Relaxed structures: Fe6AlSi

In Fe6AlSi, one Si atom in 4 was replaced by Ga or Ge. All runs used one cell of 32 atoms, in which the atoms and the lattice relaxed.

Ga substituting for Si in Fe6AlSi (P4/mmm), 1 in 4, spin-polarized, relaxed in r2SCAN:
{"group": "I4/mmm", "cell": {"a": 7.239, "c": 14.478}, "sites": [["Al", "4d", 0, 0.5, 0.25], ["Al", "4e", 0, 0, 0.2513], ["Fe", "8f", 0.25, 0.25, 0.25], ["Fe", "8h", 0.2478, 0.2478, 0], ["Fe", "16n", 0, 0.2489, 0.123], ["Fe", "16n", 0, 0.2528, 0.377], ["Ga", "2b", 0, 0, 0.5], ["Si", "2a", 0, 0, 0], ["Si", "4c", 0, 0.5, 0]]}

Ga substituting for Si in Fe6AlSi (P4/mmm), 1 in 4, spin-polarized, relaxed in PBEsol:
{"group": "I4/mmm", "cell": {"a": 7.146, "c": 14.314}, "sites": [["Al", "4d", 0, 0.5, 0.25], ["Al", "4e", 0, 0, 0.2514], ["Fe", "8f", 0.25, 0.25, 0.25], ["Fe", "8h", 0.2477, 0.2477, 0], ["Fe", "16n", 0, 0.2489, 0.1227], ["Fe", "16n", 0, 0.2529, 0.3774], ["Ga", "2b", 0, 0, 0.5], ["Si", "2a", 0, 0, 0], ["Si", "4c", 0, 0.5, 0]]}

Ge substituting for Si in Fe6AlSi (P4/mmm), 1 in 4, spin-polarized, relaxed in r2SCAN:
{"group": "I4/mmm", "cell": {"a": 7.241, "c": 14.504}, "sites": [["Al", "4d", 0, 0.5, 0.25], ["Al", "4e", 0, 0, 0.2505], ["Fe", "8f", 0.25, 0.25, 0.25], ["Fe", "8h", 0.2479, 0.2479, 0], ["Fe", "16n", 0, 0.2495, 0.1227], ["Fe", "16n", 0, 0.2524, 0.3768], ["Ge", "2b", 0, 0, 0.5], ["Si", "2a", 0, 0, 0], ["Si", "4c", 0, 0.5, 0]]}

Ge substituting for Si in Fe6AlSi (P4/mmm), 1 in 4, spin-polarized, relaxed in PBEsol:
{"group": "I4/mmm", "cell": {"a": 7.142, "c": 14.312}, "sites": [["Al", "4d", 0, 0.5, 0.25], ["Al", "4e", 0, 0, 0.2505], ["Fe", "8f", 0.25, 0.25, 0.25], ["Fe", "8h", 0.248, 0.248, 0], ["Fe", "16n", 0, 0.2495, 0.1224], ["Fe", "16n", 0, 0.2523, 0.3772], ["Ge", "2b", 0, 0, 0.5], ["Si", "2a", 0, 0, 0], ["Si", "4c", 0, 0.5, 0]]}
